Relaxed crystal structures

ScMn (P4/mmm), relaxed in r2SCAN:
{"group": "P4/mmm", "cell": {"a": 3.485, "c": 3.199}, "sites": [["Sc", "1a", 0, 0, 0], ["Mn", "1d", 0.5, 0.5, 0.5]]}

HfMn (Pm-3m), relaxed in r2SCAN:
{"group": "Pm-3m", "cell": {"a": 3.292}, "sites": [["Hf", "1a", 0, 0, 0], ["Mn", "1b", 0.5, 0.5, 0.5]]}

LaMn (Pm-3m), relaxed in r2SCAN:
{"group": "Pm-3m", "cell": {"a": 3.803}, "sites": [["La", "1a", 0, 0, 0], ["Mn", "1b", 0.5, 0.5, 0.5]]}

MnBe (Pm-3m), relaxed in PBEsol:
{"group": "Pm-3m", "cell": {"a": 2.678}, "sites": [["Be", "1a", 0, 0, 0], ["Mn", "1b", 0.5, 0.5, 0.5]]}
